Relaxed structures: amorphous La50Si43Ti7 oxide

A learned potential made each cell by melting and quenching, and set its density. DFT then relaxed only the atoms.

A cell of the glass (La14O49Si12Ti2), relaxed in r2SCAN:
77
Lattice="10.4396 0 0 0 10.4396 0 0 0 10.4396" pbc="T T T"
Si 8.713 1.548 0.188
O 2.263 1.87 0.174
O 7.926 8.135 0.297
O 9.937 2.558 0.559
O 1.381 4.758 0.678
O 3.243 9.813 0.67
O 10.333 7.066 0.92
La 4.012 5.647 1.045
O 5.354 8.107 1.028
O 8.307 0.682 1.458
Si 6.891 7.987 1.525
O 5.609 3.917 1.583
Si 0.905 6.011 1.558
La 9.702 9.098 1.935
O 2.196 6.847 2.044
La 7.959 4.171 2.09
La 1.207 2.685 2.257
O 6.982 6.465 2.278
O 3.204 3.725 2.434
O 1.109 0.093 2.607
O 7.469 8.92 2.735
O 0.126 5.172 2.803
La 3.278 8.792 2.925
O 4.548 6.517 3.271
Ti 4.741 3.49 3.393
O 5.219 1.82 3.534
O 8.708 2.676 3.593
Si 6.073 6.264 3.674
La 7.298 0.727 3.806
O 10.378 7.488 3.994
O 6.238 4.672 4.084
Si 0.774 0.222 4.224
Si 0.19 5.924 4.302
O 4.959 9.114 4.33
O 9.663 10.177 4.4
O 0.946 1.815 4.599
O 1.674 5.556 4.879
O 6.733 7.036 4.913
O 1.993 9.914 4.977
O 3.702 3.763 5.083
O 9.485 5.309 5.234
La 8.762 8.121 5.733
La 9.499 2.965 5.817
Si 5.457 9.075 5.846
Si 2.572 4.617 5.857
O 6.979 9.714 5.925
O 7.444 1.897 6.103
La 2.753 1.32 6.442
O 4.699 10.382 6.547
O 1.639 3.592 6.717
La 6.03 5.677 6.79
O 3.366 5.627 6.918
O 5.198 7.929 6.968
Ti 6.119 1.107 7.113
O 4.875 2.393 7.372
O 7.925 6.742 7.47
O 0.571 1.195 7.683
O 9.882 9.093 7.804
O 9.004 3.67 8.163
Si 2.842 5.765 8.494
O 1.228 5.879 8.528
Si 10.308 0.016 8.552
O 3.189 0.357 8.751
O 6.381 4.355 8.768
O 6.131 0.622 8.87
La 0.868 3.494 9.129
O 3.306 4.348 9.227
La 9.433 7.018 9.152
La 4.815 9.014 9.215
O 9.011 0.666 9.307
Si 7.875 4 9.269
O 3.679 6.899 9.281
La 4.893 2.545 9.709
O 0.848 10.079 9.872
Si 2.344 0.309 10.15
O 7.521 2.653 10.246
O 8.493 5.081 10.294

A cell of the glass (La14O49Si12Ti2), relaxed in r2SCAN:
77
Lattice="10.4396 0 0 0 10.4396 0 0 0 10.4396" pbc="T T T"
La 6.149 5.225 0.124
O 1.139 4.233 0.343
O 4.923 10.1 0.257
O 6.26 2.519 0.354
O 4.167 7.361 0.691
O 8.437 4.718 0.754
La 8.981 7.686 0.861
Ti 5.585 8.487 0.993
O 9.94 2.32 1.177
O 3.399 1.783 1.331
O 7.563 9.622 1.264
O 6.758 7.045 1.579
Si 9.079 3.607 1.706
O 2.413 9.598 1.869
Si 6.329 2.554 1.955
O 10.239 9.274 2.109
Ti 4.127 0.365 2.278
O 7.88 2.745 2.486
La 1.719 2.897 2.52
O 5.671 3.962 2.49
O 5.887 1.23 2.739
O 5.031 8.937 2.707
Si 1.122 9.774 2.891
La 8.565 0.399 3.014
O 9.966 4.25 2.956
La 3.159 7.379 3.093
O 9.14 6.792 3.213
O 0.752 0.839 3.436
O 1.305 6.023 3.696
O 4.961 6.02 3.722
Si 10.157 5.685 3.797
O 3.549 0.726 3.886
Si 5.718 4.645 4.031
La 6.95 7.508 4.014
O 1.53 8.925 4.217
O 7.34 9.697 4.491
O 2.284 3.3 4.714
O 7.11 5.013 4.75
O 4.969 3.519 4.955
O 9.942 5.473 5.416
O 3.493 7.32 5.503
La 5.847 0.851 5.639
Si 3.515 3.337 5.718
La 2.046 0.331 5.779
O 8.172 2.032 5.772
O 4.257 9.691 6.179
La 1.489 6.549 6.373
O 3.732 1.963 6.533
O 3.344 4.637 6.745
Si 4.284 8.158 6.654
O 0.24 1.477 6.777
O 5.878 7.672 6.802
Si 9.082 1.323 6.902
La 8.45 4.408 6.857
O 8.711 10.171 7.062
O 0.509 8.548 7.214
O 8.439 7.647 7.448
Si 9.482 8.894 7.785
O 5.966 0.872 7.984
Si 6.929 7.299 8.031
O 3.439 7.938 7.991
O 8.733 2.079 8.329
O 6.971 5.691 8.27
Si 3.167 4.438 8.381
O 10.229 4.834 8.494
O 2.358 3.072 8.569
O 2.196 5.693 8.773
O 2.112 0.353 9.189
O 4.519 4.266 9.197
La 4.15 1.597 9.303
La 0.494 2.111 9.362
O 6.674 8.065 9.43
O 9.459 9.287 9.357
La 7.366 0.295 9.598
Si 0.794 5.36 9.681
La 2.314 8.634 9.839
O 0.533 6.842 10.292

A cell of the glass (La14O49Si12Ti2), relaxed in r2SCAN:
77
Lattice="10.4396 0 0 0 10.4396 0 0 0 10.4396" pbc="T T T"
La 7.691 4.326 0.079
O 1.051 7.303 0.05
O 2.976 5.584 0.271
O 4.857 7.477 0.339
O 5.426 4.816 0.721
La 9.803 1.452 0.98
Si 4.443 6.073 1.081
O 7.253 1.914 1.172
O 8.376 8.889 1.269
La 6.034 9.494 1.251
O 8.794 6.329 1.385
O 2.382 3.091 1.757
La 0.599 5.306 1.851
O 3.65 9.806 2.058
O 4.833 2.388 2.272
Si 8.463 7.625 2.338
O 9.362 3.602 2.41
Si 6.426 1.975 2.562
O 4.241 6.207 2.646
O 10.128 0.192 2.965
Si 3.357 2.665 2.952
O 6.463 0.511 3.237
O 7.065 7.761 3.163
O 9.837 7.792 3.23
O 6.981 3.205 3.492
Si 3.251 10.141 3.567
O 2.917 1.32 3.792
Si 8.514 3.787 3.785
O 1.224 5.373 4.03
Ti 0.042 9.336 4.008
O 3.49 3.784 4.145
O 1.907 9.379 4.142
O 8.295 5.343 4.211
La 5.728 5.651 4.456
O 4.287 9.721 4.744
Si 2.47 4.847 4.93
O 9.226 3.143 5.073
La 6.623 9.359 5.143
O 3.419 6.026 5.456
O 9.238 9.561 5.478
La 9.976 5.399 5.989
O 5.676 7.425 5.988
O 0.656 7.822 6.007
O 1.733 4.047 6.121
O 6.146 4.027 6.239
La 3.048 8.205 6.221
La 2.463 1.88 6.617
Si 9.79 8.533 6.646
O 6.789 0.378 6.966
O 0.316 1.21 7.025
La 8.531 2.011 7.043
O 8.751 7.383 7.054
O 4.585 2.194 7.73
Si 5.608 3.512 7.655
O 9.782 3.924 7.85
O 4.584 9.277 7.861
O 10.101 9.323 8.043
O 2.066 10.36 8.033
La 5.638 6.942 8.355
Ti 5.745 0.018 8.471
Si 0.427 0.352 8.499
O 4.761 4.657 8.465
O 6.854 3.049 8.645
O 2.968 7.33 8.612
O 1.168 5.412 8.702
O 1.8 2.866 8.882
Si 0.541 3.896 8.937
O 9.485 1.205 9.118
O 7.564 6.194 9.301
O 6.804 9.222 9.355
Si 2.067 6.422 9.579
La 9.021 7.871 9.689
O 4.782 0.566 10.049
La 2.877 9.418 10.036
La 3.933 3.025 10.13
O 0.847 0.034 10.162
O 10.296 3.859 10.425

A cell of the glass (La14O49Si12Ti2), relaxed in r2SCAN:
77
Lattice="10.4396 0 0 0 10.4396 0 0 0 10.4396" pbc="T T T"
La 0.118 3.156 0.026
La 6.176 5.958 0.007
O 1.731 7.724 0.069
O 1.84 4.914 0.326
O 6.707 8.434 0.623
O 5.001 3.426 0.809
Si 8.198 9.056 1.042
O 3.826 10.215 1.033
O 2.088 2.091 1.239
O 7.731 4.501 1.42
O 3.868 6.29 1.401
O 1.193 10.09 1.512
Si 2.554 0.57 1.639
O 9.321 2.186 1.714
O 9.169 7.895 1.728
La 6.962 2.075 1.938
La 3.139 4.16 2.144
La 1.119 7.649 2.337
O 7.979 10.043 2.395
La 4.751 8.222 2.453
O 6.649 6.443 2.79
Si 7.632 5.162 2.874
La 10.34 0.932 3.185
O 2.722 0.758 3.283
O 1.413 5.433 3.293
O 5.365 1.311 3.569
O 9.039 5.655 3.626
O 2.907 8.286 3.706
O 7.041 4.016 3.898
La 8.208 8.016 3.941
Si 3.875 1.485 4.227
O 0.096 3.108 4.301
O 3.476 3.055 4.369
Ti 0.169 4.828 4.376
O 0.066 8.748 4.37
O 5.899 8.501 4.618
O 8.037 2.096 5.389
Si 7.214 3.488 5.459
O 3.938 0.54 5.551
O 0.268 0.598 5.59
La 6.392 0.346 5.747
O 8.538 9.502 5.846
Si 10.156 9.523 5.801
O 4.418 6.6 5.867
Si 5.677 7.586 5.993
La 2.88 8.906 5.986
O 5.781 3.343 6.129
O 0.969 5.004 6.088
O 7.154 6.847 6.136
O 8.242 4.5 6.307
La 3.715 4.342 6.493
La 10.194 2.509 6.852
O 0.608 8.918 7.001
O 2.364 2.477 7.138
O 5.316 8.755 7.056
Si 8.083 5.928 7.161
O 9.615 6.521 7.199
Si 0.536 5.636 7.563
O 6.551 0.683 7.959
O 1.858 6.352 8.147
O 2.929 10.274 8.162
Si 2.59 1.427 8.34
O 0.037 4.367 8.415
O 7.419 5.895 8.583
O 8.758 2.076 8.785
Si 7.214 1.698 9.036
O 4.213 4.618 9.012
O 1.101 1.405 9.052
O 6.319 3.094 9.056
O 3.889 1.934 9.246
La 0.602 9.447 9.376
La 5.123 9.674 9.373
Si 4.798 3.241 9.642
O 4.374 7.372 9.566
Ti 2.814 6.374 9.968
O 8.988 9.634 10.21
O 6.748 0.963 10.423

A cell of the glass (La14O51Si13Ti2), relaxed in r2SCAN:
80
Lattice="10.5613 0 0 0 10.5613 0 0 0 10.5613" pbc="T T T"
O 6.628 4.005 0.048
O 5.232 6.176 0.028
Si 0.936 6.088 0.144
O 6.376 9.674 0.325
O 10.126 1.859 0.578
O 7.823 6.378 0.594
Si 6.514 5.492 0.726
O 2.063 2.717 0.752
Si 0.52 3.166 0.944
Si 9.922 0.305 1.137
La 6.813 1.897 1.17
La 3.154 0.814 1.588
O 0.681 6.649 1.634
La 9.045 7.806 1.671
O 4.227 8.833 1.734
Si 5.758 9.425 1.797
O 0.654 10.197 1.876
O 4.679 2.94 2.041
O 8.618 0.3 2.119
O 6.064 5.196 2.309
O 0.229 3.66 2.424
O 5.611 0.318 2.521
O 3.468 5.251 2.613
O 6.671 8.493 2.781
Si 4.756 4.284 2.912
O 9.248 6.214 3.391
O 2.343 0.843 3.739
La 1.191 5.252 3.657
La 4.833 7.035 3.899
O 7.117 2.243 3.965
La 1.254 9.379 4.256
La 7.456 10.48 4.261
O 4.977 4.411 4.494
O 2.38 7.35 4.472
Si 8.437 5.858 4.71
O 9.393 8.92 4.709
O 2.105 3.305 4.937
O 7.011 6.553 4.989
Si 2.219 1.726 5.07
O 8.51 4.275 5.068
Si 7.74 2.859 5.306
O 8.89 1.682 5.678
O 0.922 1.009 5.82
O 5.78 10.201 5.82
O 3.643 1.44 5.876
O 9.44 6.453 5.939
O 3.207 9.413 5.887
Si 9.573 8.117 6.119
O 4.391 6.645 6.272
Si 4.296 10.521 6.348
La 3.891 3.997 6.502
Ti 2.669 7.306 6.49
O 0.574 8.338 6.52
O 6.782 2.971 6.621
Si 10.165 1.52 6.735
O 1.912 5.631 6.675
O 8.506 8.42 7.285
O 10.505 2.929 7.386
La 6.637 6.593 7.404
O 9.812 0.308 7.723
La 10.448 5.064 7.931
O 4.489 0.22 7.978
O 2.623 8.005 8.18
O 5.351 4.467 8.305
O 8.119 4.809 8.265
O 3.167 2.554 8.46
Ti 6.928 3.486 8.505
O 5.948 8.31 8.519
La 7.414 10.125 8.714
La 0.686 9.301 8.792
Si 3.651 1.134 9.069
O 7.29 1.842 9.282
O 0.085 6.988 9.639
O 2.569 0.067 9.724
La 4.164 8.1 9.906
O 4.612 1.538 10.336
O 2.48 5.996 10.254
La 3.844 4.076 10.358
O 0.321 4.496 10.474
O 9.511 9.85 10.457

A cell of the glass (La14O49Si12Ti2), relaxed in r2SCAN:
77
Lattice="10.4396 0 0 0 10.4396 0 0 0 10.4396" pbc="T T T"
O 10.249 2.599 0.024
O 1.608 4.416 0.354
O 1.688 7.038 0.648
O 6.13 6.141 0.66
O 8.535 6.881 0.985
O 3.243 9.192 1.12
O 8.324 0.381 1.254
La 3.798 5.489 1.332
Si 6.847 10.126 1.391
La 9.998 4.987 1.543
Si 2.1 8.178 1.733
La 0.301 0.658 1.798
O 6.533 8.658 1.967
O 5.839 0.721 2.141
Ti 7.162 6.632 2.292
O 4.167 3.468 2.433
O 2.588 1.238 2.529
O 7.894 4.884 2.493
O 0.938 8.956 2.54
O 2.981 7.388 2.908
O 10.374 2.848 3.006
La 6.629 2.866 2.975
O 5.485 5.98 3.274
La 4.352 9.713 3.338
Si 3.33 2.415 3.351
O 0.692 5.31 3.633
O 7.838 7.39 3.914
Si 0.667 3.757 4.137
O 2.255 3.285 4.291
O 4.424 1.745 4.373
O 7.675 1.614 4.574
Si 5.434 5.495 4.829
La 1.631 7.282 4.967
O 6.012 9.247 4.962
O 6.349 4.17 5.073
Si 7.039 8.042 5.155
O 2.984 9.294 5.432
O 3.981 5.48 5.53
O 10.396 3.581 5.581
O 0.042 9.084 5.703
La 9.6 1.257 5.844
O 6.232 6.685 5.765
O 1.569 1.165 5.967
La 6.005 1.5 6.24
O 8.045 8.411 6.389
Si 2.563 10.438 6.493
O 9.992 6.601 6.561
La 8.324 4.792 6.702
Si 9.615 8.174 6.692
La 2.683 3.143 6.89
O 3.786 0.857 7.159
O 8.089 2.64 7.275
O 2.302 6.731 7.261
O 4.963 3.259 7.638
La 4.51 6.799 7.615
O 7.007 0.095 7.907
O 1.896 9.778 7.885
O 9.945 0.682 8.134
O 0.945 3.955 8.321
O 10.058 8.522 8.278
O 6.49 5.317 8.39
O 4.842 8.975 8.495
Si 0.434 9.93 8.653
Si 6.373 9.386 8.839
Si 5.469 4.104 8.939
La 0.844 6.3 8.896
O 7.213 8.01 9.013
O 8.989 5.449 9.244
La 8.134 1.758 9.434
O 2.357 2.155 9.442
O 4.162 5.02 9.387
La 3.477 0.184 9.763
Si 1.178 3.209 9.773
Ti 7.534 6.42 9.875
O 6.256 3.168 9.998
O 0.893 10.052 10.181
O 6.257 10.227 10.257
